Relaxed point defects in CaAl6 (P42/mnm)

Each is one defect in a periodic cell, named by the atoms that it adds and removes. Nearby atoms may have rearranged, and its site needn't be the most stable one. Unless it was free, the lattice is the bulk crystal's, which may come from another functional.

One interstitial H atom (Al12Ca2H), relaxed in r2SCAN with the lattice free:
15
Lattice="0 0 4.2565 8.0718 -0.0025 0 -0.0017 7.9654 0" pbc="T T T"
Al 2.934 0.708 2.121
Al 6.398 1.678 2.121
Al 0.768 2.731 2.121
Ca 4.118 3.961 2.121
Al 7.389 5.13 2.121
Al 1.809 6.173 2.121
Al 5.392 7.221 2.121
H 1.178 7.813 2.121
Al 4.824 1.245 4.249
Al 2.366 2.253 4.249
Al 6.859 3.237 4.249
Al 1.228 4.668 4.249
Al 5.837 5.678 4.249
Al 3.421 6.727 4.249
Ca 0.1 7.931 4.249
